Relaxed structures from a DFT study of Cl substituting for Al at the metastable form of the coincidence interface of Al-terminated θ-CuAl2(001) with Ta-terminated WC-type TaN(0001)

They can include metastable forms and reference structures, such as a clean host or a free molecule. Learned potentials proposed many of the starting structures, and made any amorphous part.

A slab (Al61ClCu31N45Ta60), relaxed in r2SCAN with the first 48 atoms held:
198
Lattice="6.0007 6.0007 0 -12.0015 6.0007 0 0 0 35.87" pbc="T T F"
N 1.967 2.003 13.746
N -9.244 5.205 13.701
N -1.64 5.608 13.749
N 5.959 5.995 13.748
N -4.458 6.418 13.737
N -7.236 7.208 13.728
N -5.248 9.198 13.729
N -0.849 2.811 13.8
N -3.647 3.6 13.75
N 3.955 4.006 13.758
N -6.449 4.395 13.77
N 1.171 4.793 13.791
N 3.167 6.791 13.792
N 0.359 7.603 13.777
N -2.434 8.411 13.771
Ta -2.058 4.021 15.233
Ta -4.83 4.807 15.187
Ta -7.667 5.622 15.172
Ta -0.032 5.969 15.22
Ta -10.415 6.375 15.155
Ta -2.847 6.792 15.186
Ta 1.994 7.993 15.224
Ta -8.406 8.381 15.191
Ta -3.663 9.628 15.174
Ta -6.42 10.367 15.196
Ta -1.217 1.165 15.271
Ta 0.796 3.179 15.269
Ta 2.786 5.175 15.32
Ta -5.641 7.603 15.251
Ta -0.816 8.777 15.311
Cu -6.507 4.689 17.241
Cu -2.725 8.471 17.238
Cu -9.609 7.434 17.337
Cu -5.468 11.582 17.341
Cu -2.266 2.542 17.418
Cu -0.575 4.23 17.422
Al -4.4 3.554 17.631
Al -8.997 4.958 17.6
Al -4.42 6.395 17.588
Al -1.588 6.365 17.612
Al 1.157 6.792 17.597
Al -7.696 9.639 17.56
Al -7.13 7.01 17.697
Al -5.054 9.099 17.7
Al 0.059 1.906 17.804
Al 1.781 4.058 17.799
Al 3.898 6.176 17.794
Al -0.806 8.773 18.719
Ta -1.244 1.205 6.514
Ta 0.756 3.206 6.513
Ta -2.042 4.003 6.514
Ta -4.841 4.802 6.507
Ta 2.757 5.206 6.514
Ta -7.642 5.603 6.5
Ta -0.041 6.003 6.515
Ta -10.445 6.406 6.503
Ta -2.84 6.802 6.507
Ta -5.642 7.604 6.5
Ta 1.959 8.003 6.515
Ta -8.445 8.406 6.504
Ta -0.84 8.802 6.508
Ta -3.642 9.604 6.5
Ta -6.445 10.406 6.504
N 1.955 2.007 7.98
N -0.843 2.804 7.989
N -3.642 3.603 7.987
N 3.955 4.007 7.981
N -6.442 4.402 7.979
N 1.157 4.805 7.99
N -9.245 5.205 7.973
N -1.641 5.603 7.987
N 5.955 6.007 7.98
N -4.442 6.403 7.978
N 3.157 6.805 7.99
N -7.245 7.206 7.973
N 0.358 7.604 7.988
N -2.441 8.404 7.979
N -5.245 9.206 7.974
Ta -1.239 1.199 9.416
Ta 0.762 3.2 9.415
Ta -2.037 3.998 9.414
Ta -4.837 4.797 9.405
Ta 2.762 5.2 9.417
Ta -7.637 5.598 9.396
Ta -0.036 5.998 9.416
Ta -10.44 6.4 9.399
Ta -2.836 6.798 9.405
Ta -5.637 7.599 9.397
Ta 1.964 7.998 9.416
Ta -8.439 8.401 9.401
Ta -0.836 8.798 9.409
Ta -3.637 9.599 9.396
Ta -6.439 10.401 9.401
N -9.241 5.202 10.846
N 1.957 2.007 10.859
N -0.841 2.802 10.879
N -3.64 3.599 10.87
N 3.957 4.005 10.863
N -6.441 4.397 10.861
N 1.161 4.802 10.88
N -1.638 5.602 10.87
N 5.955 6.005 10.86
N -4.441 6.402 10.858
N 3.16 6.801 10.881
N -7.241 7.203 10.851
N 0.36 7.602 10.875
N -2.437 8.402 10.861
N -5.242 9.202 10.851
Ta -1.239 1.201 12.337
Ta 0.761 3.2 12.336
Ta -2.037 3.998 12.325
Ta -4.84 4.797 12.311
Ta 2.763 5.199 12.34
Ta -7.637 5.597 12.295
Ta -0.035 6 12.329
Ta -10.441 6.402 12.293
Ta -2.837 6.801 12.311
Ta -5.639 7.6 12.303
Ta 1.962 7.997 12.33
Ta -8.439 8.402 12.305
Ta -0.837 8.799 12.333
Ta -3.636 9.598 12.295
Ta -6.441 10.4 12.306
Cu -3.438 1.91 19.341
Cu 0.048 5.395 19.348
Cu -8.83 8.344 19.326
Cu -6.37 10.762 19.323
Cu -5.928 5.179 19.443
Cu -3.196 7.9 19.448
Al -1.911 3.87 19.856
Al -10.254 6.219 19.889
Al -1.142 1.056 20.358
Al 0.889 3.103 20.369
Al -8.304 4.261 20.6
Al -7.077 7.114 20.625
Al -5.133 9.022 20.64
Al -5.163 3.081 20.748
Al 3.769 4.194 20.737
Al -3.88 5.857 20.712
Al 1.922 6.041 20.724
Al -1.104 7.13 20.748
Cu -3.072 2.141 21.692
Cu -0.176 5.043 21.701
Cu -9.185 8.022 21.666
Cu -6.055 11.136 21.665
Cu -6.126 5.115 21.818
Cu -3.13 8.105 21.827
Al 0.815 1.134 22.877
Al -1.064 3.028 22.891
Al 1.894 4.109 22.919
Al -8.21 6.017 22.935
Al 3.868 6.073 22.916
Al -7.067 9.023 22.902
Al -4.061 4.17 23.004
Al -2.202 6.035 23
Al -5.13 7.129 22.999
Al 0.81 7.167 22.956
Al -1.117 9.109 22.992
Al -4.057 10.145 22.976
Cu -3.108 2.096 24.107
Cu -0.115 5.063 24.114
Cu -9.174 8.089 24.092
Cu -6.123 11.099 24.093
Cu -6.116 5.111 24.266
Cu -3.111 8.122 24.307
Al -7.173 7.173 25.141
Al -5.17 3.023 25.188
Al -2.192 4.127 25.241
Al 3.843 4.122 25.187
Al -10.093 6.005 25.223
Al 1.938 6.044 25.227
Al -1.027 7.083 25.16
Al -5.231 9.036 25.19
Al -1.092 1.117 25.269
Al 0.787 3.013 25.28
Al -8.097 4.174 25.426
Al -4.051 6.087 25.385
Cu -3.321 2.103 26.634
Cu -0.032 5.094 26.644
Cu -9.137 8.207 26.637
Cu -6.14 10.897 26.636
Cu -6.16 5.568 26.805
Cu -2.505 8.128 26.899
Al 0.773 1.008 27.514
Al -1.221 3.009 27.542
Al -2.171 5.732 27.525
Al -8.508 6.049 27.472
Al 0.06 7.728 27.465
Al -6.582 8.28 27.475
Al -4.308 4.176 27.596
Al -4.048 9.937 27.553
Cu 4.33 6.575 27.663
Al 1.301 3.54 28.001
Al 3.829 4.227 27.958
Al 1.962 6.096 28.004
Al -4.412 6.975 27.982
Al -7.244 3.864 28.32
Cl -7.315 3.927 30.464

A slab (Al62Cu31N45Ta60), relaxed in r2SCAN with the first 48 atoms held:
198
Lattice="6.0007 6.0007 0 -12.0015 6.0007 0 0 0 35.87" pbc="T T F"
N 1.967 2.003 13.746
N -9.244 5.205 13.701
N -1.64 5.608 13.749
N 5.959 5.995 13.748
N -4.458 6.418 13.737
N -7.236 7.208 13.728
N -5.248 9.198 13.729
N -0.849 2.811 13.8
N -3.647 3.6 13.75
N 3.955 4.006 13.758
N -6.449 4.395 13.77
N 1.171 4.793 13.791
N 3.167 6.791 13.792
N 0.359 7.603 13.777
N -2.434 8.411 13.771
Ta -2.058 4.021 15.233
Ta -4.83 4.807 15.187
Ta -7.667 5.622 15.172
Ta -0.032 5.969 15.22
Ta -10.415 6.375 15.155
Ta -2.847 6.792 15.186
Ta 1.994 7.993 15.224
Ta -8.406 8.381 15.191
Ta -3.663 9.628 15.174
Ta -6.42 10.367 15.196
Ta -1.217 1.165 15.271
Ta 0.796 3.179 15.269
Ta 2.786 5.175 15.32
Ta -5.641 7.603 15.251
Ta -0.816 8.777 15.311
Cu -6.507 4.689 17.241
Cu -2.725 8.471 17.238
Cu -9.609 7.434 17.337
Cu -5.468 11.582 17.341
Cu -2.266 2.542 17.418
Cu -0.575 4.23 17.422
Al -4.4 3.554 17.631
Al -8.997 4.958 17.6
Al -4.42 6.395 17.588
Al -1.588 6.365 17.612
Al 1.157 6.792 17.597
Al -7.696 9.639 17.56
Al -7.13 7.01 17.697
Al -5.054 9.099 17.7
Al 0.059 1.906 17.804
Al 1.781 4.058 17.799
Al 3.898 6.176 17.794
Al -0.806 8.773 18.719
Ta -1.244 1.205 6.514
Ta 0.756 3.206 6.514
Ta -2.042 4.003 6.514
Ta -4.841 4.802 6.507
Ta 2.757 5.206 6.514
Ta -7.642 5.603 6.5
Ta -0.041 6.003 6.515
Ta -10.445 6.406 6.503
Ta -2.84 6.802 6.507
Ta -5.642 7.604 6.5
Ta 1.959 8.003 6.515
Ta -8.445 8.406 6.504
Ta -0.84 8.802 6.508
Ta -3.642 9.604 6.5
Ta -6.445 10.406 6.504
N 1.955 2.007 7.98
N -0.843 2.804 7.99
N -3.642 3.603 7.987
N 3.955 4.007 7.981
N -6.442 4.402 7.979
N 1.157 4.805 7.99
N -9.245 5.205 7.973
N -1.641 5.603 7.987
N 5.955 6.007 7.98
N -4.442 6.403 7.978
N 3.157 6.805 7.99
N -7.245 7.206 7.973
N 0.358 7.604 7.988
N -2.441 8.404 7.979
N -5.245 9.206 7.974
Ta -1.239 1.199 9.416
Ta 0.762 3.2 9.416
Ta -2.037 3.998 9.415
Ta -4.837 4.797 9.405
Ta 2.762 5.2 9.417
Ta -7.637 5.598 9.396
Ta -0.036 5.998 9.416
Ta -10.44 6.4 9.399
Ta -2.836 6.798 9.405
Ta -5.637 7.599 9.397
Ta 1.964 7.998 9.416
Ta -8.439 8.401 9.401
Ta -0.836 8.798 9.409
Ta -3.637 9.599 9.396
Ta -6.439 10.401 9.402
N -9.241 5.202 10.846
N 1.957 2.007 10.859
N -0.841 2.802 10.879
N -3.64 3.599 10.87
N 3.957 4.005 10.863
N -6.441 4.398 10.861
N 1.161 4.802 10.88
N -1.638 5.602 10.87
N 5.955 6.005 10.86
N -4.441 6.402 10.858
N 3.16 6.801 10.881
N -7.241 7.203 10.851
N 0.36 7.602 10.875
N -2.436 8.402 10.862
N -5.242 9.202 10.851
Ta -1.239 1.201 12.337
Ta 0.761 3.2 12.336
Ta -2.037 3.998 12.325
Ta -4.84 4.797 12.311
Ta 2.763 5.199 12.34
Ta -7.637 5.597 12.295
Ta -0.035 6 12.329
Ta -10.441 6.402 12.293
Ta -2.836 6.801 12.311
Ta -5.639 7.6 12.303
Ta 1.962 7.997 12.33
Ta -8.439 8.402 12.305
Ta -0.837 8.799 12.333
Ta -3.636 9.598 12.295
Ta -6.441 10.4 12.306
Cu -3.439 1.92 19.346
Cu 0.049 5.403 19.341
Cu -8.833 8.346 19.321
Cu -6.369 10.756 19.323
Cu -5.926 5.176 19.447
Cu -3.2 7.898 19.449
Al -1.902 3.866 19.851
Al -10.258 6.219 19.893
Al -1.154 1.056 20.366
Al 0.89 3.098 20.365
Al -8.31 4.256 20.611
Al -7.094 7.106 20.623
Al 3.763 4.197 20.731
Al -3.876 5.849 20.72
Al 1.923 6.047 20.724
Al -5.141 9.011 20.654
Al -5.165 3.083 20.757
Al -1.104 7.131 20.756
Cu -3.09 2.14 21.713
Cu -0.177 5.031 21.683
Cu -9.191 8.025 21.663
Cu -6.064 11.135 21.661
Cu -6.133 5.112 21.822
Cu -3.128 8.099 21.831
Al 0.808 1.13 22.883
Al -1.077 3.027 22.889
Al 1.896 4.109 22.913
Al -8.229 6.022 22.937
Al 3.858 6.084 22.928
Al -7.067 9.017 22.903
Al -4.081 4.157 23.036
Al -2.202 6.018 23.002
Al -5.122 7.133 23.004
Al 0.815 7.164 22.969
Al -1.119 9.097 23.015
Al -4.07 10.132 22.998
Cu -0.104 5.055 24.098
Cu -9.171 8.088 24.083
Cu -6.129 11.095 24.081
Cu -3.14 2.108 24.155
Cu -6.129 5.127 24.231
Cu -3.111 8.111 24.306
Al -2.165 4.115 25.218
Al 3.841 4.123 25.195
Al -10.089 6.016 25.246
Al 1.924 6.06 25.236
Al -1.024 7.062 25.169
Al -7.169 7.187 25.163
Al -1.095 1.118 25.276
Al 0.797 3.001 25.269
Al -5.207 3.09 25.328
Al -5.196 9.042 25.263
Al -4.025 6.071 25.418
Al -8.13 4.191 25.452
Cu -6.137 5.446 26.633
Cu -9.119 8.154 26.598
Cu -6.127 10.944 26.583
Cu -3.329 2.115 26.713
Cu 0.009 5.071 26.656
Cu -2.659 8.053 26.835
Al -1.157 2.967 27.52
Al -2.188 5.615 27.474
Al 0.054 7.572 27.506
Al 0.853 0.933 27.596
Al -6.606 8.098 27.604
Al -4.069 9.989 27.59
Al -8.436 6.073 27.701
Cu 4.374 6.56 27.682
Al -4.427 4.131 27.842
Al 1.371 3.492 27.982
Al 3.924 4.17 27.956
Al 2.036 6.034 28.011
Al -7.296 3.702 28.149
Al -4.351 6.889 28.16
Al -6.328 5.786 29.361

A slab (Al61ClCu31N45Ta60), relaxed in r2SCAN with the first 48 atoms held:
198
Lattice="6.0007 6.0007 0 -12.0015 6.0007 0 0 0 35.87" pbc="T T F"
N 1.967 2.003 13.746
N -9.244 5.205 13.701
N -1.64 5.608 13.749
N 5.959 5.995 13.748
N -4.458 6.418 13.737
N -7.236 7.208 13.728
N -5.248 9.198 13.729
N -0.849 2.811 13.8
N -3.647 3.6 13.75
N 3.955 4.006 13.758
N -6.449 4.395 13.77
N 1.171 4.793 13.791
N 3.167 6.791 13.792
N 0.359 7.603 13.777
N -2.434 8.411 13.771
Ta -2.058 4.021 15.233
Ta -4.83 4.807 15.187
Ta -7.667 5.622 15.172
Ta -0.032 5.969 15.22
Ta -10.415 6.375 15.155
Ta -2.847 6.792 15.186
Ta 1.994 7.993 15.224
Ta -8.406 8.381 15.191
Ta -3.663 9.628 15.174
Ta -6.42 10.367 15.196
Ta -1.217 1.165 15.271
Ta 0.796 3.179 15.269
Ta 2.786 5.175 15.32
Ta -5.641 7.603 15.251
Ta -0.816 8.777 15.311
Cu -6.507 4.689 17.241
Cu -2.725 8.471 17.238
Cu -9.609 7.434 17.337
Cu -5.468 11.582 17.341
Cu -2.266 2.542 17.418
Cu -0.575 4.23 17.422
Al -4.4 3.554 17.631
Al -8.997 4.958 17.6
Al -4.42 6.395 17.588
Al -1.588 6.365 17.612
Al 1.157 6.792 17.597
Al -7.696 9.639 17.56
Al -7.13 7.01 17.697
Al -5.054 9.099 17.7
Al 0.059 1.906 17.804
Al 1.781 4.058 17.799
Al 3.898 6.176 17.794
Al -0.806 8.773 18.719
Ta -1.244 1.205 6.514
Ta 0.756 3.206 6.513
Ta -2.042 4.003 6.514
Ta -4.841 4.802 6.507
Ta 2.757 5.206 6.514
Ta -7.642 5.603 6.5
Ta -0.041 6.003 6.515
Ta -10.445 6.406 6.503
Ta -2.84 6.802 6.507
Ta -5.642 7.604 6.5
Ta 1.959 8.003 6.515
Ta -8.445 8.406 6.504
Ta -0.84 8.802 6.508
Ta -3.642 9.604 6.5
Ta -6.445 10.406 6.504
N 1.955 2.007 7.98
N -0.843 2.805 7.989
N -3.642 3.602 7.987
N 3.955 4.007 7.981
N -6.442 4.402 7.979
N 1.157 4.805 7.99
N -9.245 5.205 7.973
N -1.641 5.603 7.987
N 5.955 6.007 7.98
N -4.442 6.403 7.978
N 3.157 6.805 7.99
N -7.245 7.206 7.973
N 0.358 7.604 7.988
N -2.441 8.404 7.979
N -5.245 9.206 7.973
Ta -1.239 1.199 9.416
Ta 0.762 3.2 9.415
Ta -2.037 3.998 9.414
Ta -4.837 4.797 9.405
Ta 2.762 5.2 9.417
Ta -7.637 5.598 9.396
Ta -0.036 5.998 9.416
Ta -10.44 6.4 9.398
Ta -2.836 6.798 9.405
Ta -5.637 7.599 9.397
Ta 1.964 7.998 9.416
Ta -8.439 8.401 9.401
Ta -0.836 8.798 9.409
Ta -3.637 9.599 9.396
Ta -6.439 10.401 9.401
N -9.241 5.202 10.846
N 1.957 2.007 10.859
N -0.841 2.802 10.879
N -3.64 3.599 10.87
N 3.957 4.005 10.863
N -6.441 4.397 10.861
N 1.161 4.802 10.88
N -1.638 5.602 10.87
N 5.956 6.005 10.86
N -4.441 6.402 10.858
N 3.16 6.801 10.881
N -7.241 7.203 10.851
N 0.36 7.602 10.875
N -2.436 8.402 10.861
N -5.242 9.202 10.851
Ta -1.239 1.201 12.337
Ta 0.761 3.2 12.336
Ta -2.037 3.999 12.325
Ta -4.84 4.797 12.311
Ta 2.763 5.2 12.34
Ta -7.637 5.597 12.295
Ta -0.035 6 12.329
Ta -10.441 6.402 12.293
Ta -2.836 6.801 12.311
Ta -5.639 7.6 12.303
Ta 1.962 7.997 12.33
Ta -8.439 8.402 12.305
Ta -0.837 8.799 12.333
Ta -3.636 9.598 12.295
Ta -6.441 10.401 12.306
Cu -8.835 8.352 19.325
Cu -6.378 10.78 19.331
Cu -3.426 1.892 19.351
Cu -5.9 5.183 19.42
Cu 0.051 5.392 19.359
Cu -3.201 7.883 19.435
Al -1.905 3.856 19.842
Al -10.265 6.229 19.884
Al -1.152 1.054 20.382
Al 0.887 3.114 20.38
Al -8.316 4.267 20.57
Al -7.088 7.118 20.609
Al -5.148 9.038 20.621
Al -5.146 3.074 20.733
Al 3.758 4.206 20.741
Al -3.842 5.818 20.699
Al -1.099 7.128 20.749
Al 1.914 6.044 20.756
Cu -3.074 2.139 21.722
Cu -0.181 5.042 21.73
Cu -9.197 8.032 21.663
Cu -6.074 11.138 21.694
Cu -6.126 5.113 21.759
Cu -3.141 8.107 21.788
Al 0.811 1.139 22.893
Al -1.075 3.039 22.947
Al 1.884 4.122 22.948
Al -8.219 6.029 22.908
Al -5.166 7.146 22.918
Al -7.084 9.049 22.917
Al -1.111 9.096 22.934
Al -4.07 4.164 23.011
Al -2.2 6.037 23.017
Al 3.863 6.077 22.96
Al 0.806 7.163 22.995
Al -4.085 10.148 22.968
Cu -6.13 5.122 24.148
Cu -9.16 8.101 24.092
Cu -6.117 11.083 24.144
Cu -3.135 2.107 24.155
Cu -0.14 5.098 24.167
Cu -3.145 8.114 24.194
Al -7.118 7.174 25.12
Al 3.841 4.122 25.226
Al -10.095 6.045 25.207
Al -1.081 1.128 25.308
Al 0.801 3.034 25.299
Al -5.228 3.071 25.263
Al -8.171 4.179 25.278
Al -2.208 4.152 25.282
Al 1.925 6.048 25.265
Al -4.097 6.095 25.335
Al -1.084 7.157 25.25
Al -5.151 9.04 25.345
Cu -6.173 5.297 26.611
Cu -3.062 8.134 26.645
Cu -9.11 8.171 26.643
Cu -3.28 2.079 26.674
Cu -0.034 5.14 26.719
Cu -6.099 10.92 26.657
Al -8.495 5.928 27.406
Al -1.175 3.021 27.543
Al -2.185 5.92 27.495
Al -6.672 8.184 27.491
Al 0.845 0.988 27.569
Al -4.179 4.166 27.552
Al 0.212 7.659 27.551
Cu 4.416 6.588 27.72
Al -1.447 9.575 27.837
Al 1.353 3.538 27.998
Al 3.914 4.22 28.005
Al -4.619 6.761 27.965
Al -4.223 9.919 28.023
Al 2.081 6.056 28.06
Cl -4.577 9.761 30.157

A slab (Al62Cu31N45Ta60), relaxed in r2SCAN with the first 48 atoms held:
198
Lattice="6.0007 6.0007 0 -12.0015 6.0007 0 0 0 35.87" pbc="T T F"
N 1.967 2.003 13.746
N -9.244 5.205 13.701
N -1.64 5.608 13.749
N 5.959 5.995 13.748
N -4.458 6.418 13.737
N -7.236 7.208 13.728
N -5.248 9.198 13.729
N -0.849 2.811 13.8
N -3.647 3.6 13.75
N 3.955 4.006 13.758
N -6.449 4.395 13.77
N 1.171 4.793 13.791
N 3.167 6.791 13.792
N 0.359 7.603 13.777
N -2.434 8.411 13.771
Ta -2.058 4.021 15.233
Ta -4.83 4.807 15.187
Ta -7.667 5.622 15.172
Ta -0.032 5.969 15.22
Ta -10.415 6.375 15.155
Ta -2.847 6.792 15.186
Ta 1.994 7.993 15.224
Ta -8.406 8.381 15.191
Ta -3.663 9.628 15.174
Ta -6.42 10.367 15.196
Ta -1.217 1.165 15.271
Ta 0.796 3.179 15.269
Ta 2.786 5.175 15.32
Ta -5.641 7.603 15.251
Ta -0.816 8.777 15.311
Cu -6.507 4.689 17.241
Cu -2.725 8.471 17.238
Cu -9.609 7.434 17.337
Cu -5.468 11.582 17.341
Cu -2.266 2.542 17.418
Cu -0.575 4.23 17.422
Al -4.4 3.554 17.631
Al -8.997 4.958 17.6
Al -4.42 6.395 17.588
Al -1.588 6.365 17.612
Al 1.157 6.792 17.597
Al -7.696 9.639 17.56
Al -7.13 7.01 17.697
Al -5.054 9.099 17.7
Al 0.059 1.906 17.804
Al 1.781 4.058 17.799
Al 3.898 6.176 17.794
Al -0.806 8.773 18.719
Ta -1.244 1.205 6.514
Ta 0.756 3.206 6.514
Ta -2.041 4.003 6.514
Ta -4.841 4.802 6.507
Ta 2.757 5.206 6.514
Ta -7.642 5.603 6.5
Ta -0.041 6.003 6.515
Ta -10.445 6.406 6.503
Ta -2.84 6.802 6.507
Ta -5.642 7.604 6.5
Ta 1.959 8.003 6.515
Ta -8.445 8.406 6.504
Ta -0.84 8.802 6.508
Ta -3.642 9.604 6.5
Ta -6.445 10.406 6.504
N 1.955 2.007 7.98
N -0.843 2.805 7.99
N -3.642 3.603 7.987
N 3.955 4.007 7.981
N -6.442 4.402 7.979
N 1.157 4.805 7.99
N -9.245 5.205 7.973
N -1.641 5.603 7.987
N 5.955 6.007 7.98
N -4.442 6.403 7.978
N 3.157 6.805 7.99
N -7.245 7.206 7.973
N 0.358 7.604 7.988
N -2.441 8.404 7.979
N -5.245 9.206 7.974
Ta -1.239 1.199 9.416
Ta 0.762 3.2 9.416
Ta -2.037 3.998 9.415
Ta -4.837 4.797 9.405
Ta 2.762 5.2 9.417
Ta -7.637 5.598 9.396
Ta -0.036 5.998 9.416
Ta -10.44 6.4 9.399
Ta -2.836 6.798 9.405
Ta -5.637 7.599 9.397
Ta 1.964 7.998 9.416
Ta -8.439 8.401 9.401
Ta -0.836 8.798 9.409
Ta -3.637 9.599 9.396
Ta -6.439 10.401 9.402
N -9.241 5.202 10.846
N 1.957 2.007 10.859
N -0.841 2.802 10.879
N -3.64 3.599 10.87
N 3.957 4.005 10.863
N -6.441 4.398 10.861
N 1.161 4.802 10.88
N -1.638 5.602 10.87
N 5.955 6.005 10.86
N -4.441 6.402 10.858
N 3.16 6.801 10.881
N -7.241 7.203 10.851
N 0.36 7.602 10.875
N -2.436 8.402 10.861
N -5.242 9.202 10.851
Ta -1.239 1.201 12.337
Ta 0.761 3.2 12.336
Ta -2.037 3.999 12.325
Ta -4.84 4.798 12.311
Ta 2.763 5.2 12.34
Ta -7.637 5.597 12.295
Ta -0.035 6 12.329
Ta -10.441 6.402 12.293
Ta -2.836 6.801 12.311
Ta -5.639 7.6 12.303
Ta 1.962 7.997 12.33
Ta -8.439 8.402 12.305
Ta -0.837 8.799 12.333
Ta -3.636 9.598 12.295
Ta -6.441 10.401 12.306
Cu -3.44 1.905 19.35
Cu 0.054 5.401 19.345
Cu -8.822 8.342 19.329
Cu -6.385 10.781 19.329
Cu -5.9 5.173 19.432
Cu -3.226 7.893 19.432
Al -1.915 3.869 19.832
Al -10.275 6.23 19.882
Al -1.17 1.053 20.383
Al 0.889 3.095 20.378
Al -8.31 4.269 20.582
Al -7.084 7.099 20.63
Al -5.163 9.037 20.633
Al -5.162 3.068 20.75
Al -3.85 5.813 20.708
Al 1.917 6.039 20.75
Al -1.124 7.12 20.736
Al 3.764 4.192 20.751
Cu -3.094 2.137 21.727
Cu -0.2 5.031 21.688
Cu -9.19 8.005 21.671
Cu -6.065 11.139 21.686
Cu -6.13 5.104 21.788
Cu -3.153 8.102 21.785
Al 0.817 1.125 22.908
Al -1.085 3.02 22.922
Al 1.885 4.101 22.914
Al -7.095 9.043 22.944
Al -8.178 6.025 22.988
Al -2.212 6.033 23.02
Al 3.848 6.082 22.951
Al -5.183 7.131 22.953
Al 0.816 7.15 22.991
Al -1.109 9.064 22.955
Al -4.101 10.144 23.004
Al -4.077 4.131 23.05
Cu -0.154 5.082 24.087
Cu -9.153 8.057 24.095
Cu -6.16 11.097 24.122
Cu -3.124 2.077 24.19
Cu -6.129 5.085 24.188
Cu -3.163 8.085 24.177
Al 0.799 3.033 25.238
Al -8.207 4.137 25.291
Al -2.182 4.112 25.311
Al 3.793 4.075 25.261
Al -10.132 5.995 25.311
Al 1.911 6.001 25.256
Al -7.099 7.118 25.335
Al -1.069 7.156 25.283
Al -5.209 9.04 25.347
Al -1.101 1.129 25.394
Al -5.174 3.025 25.354
Al -4.097 6.045 25.359
Cu -0.128 5.071 26.542
Cu -9.18 8.003 26.55
Cu -3.153 8.094 26.609
Cu -6.196 11.075 26.571
Cu -6.113 5.085 26.654
Cu -3.091 1.966 26.764
Al -8.251 5.839 27.52
Al 0.678 7.211 27.512
Al -7.106 8.874 27.525
Al -4.027 4.165 27.574
Al 3.204 5.442 27.608
Al -2.157 6.073 27.56
Al -1.141 9.065 27.606
Al -1.338 3.409 27.823
Al 1.401 3.557 27.843
Al -5.065 7.017 27.801
Al -4.212 9.955 27.848
Al -10.731 6.734 27.938
Cu -1.087 1.042 28.067
Al -6.455 10.944 29.166
Al -5.658 8.575 29.799
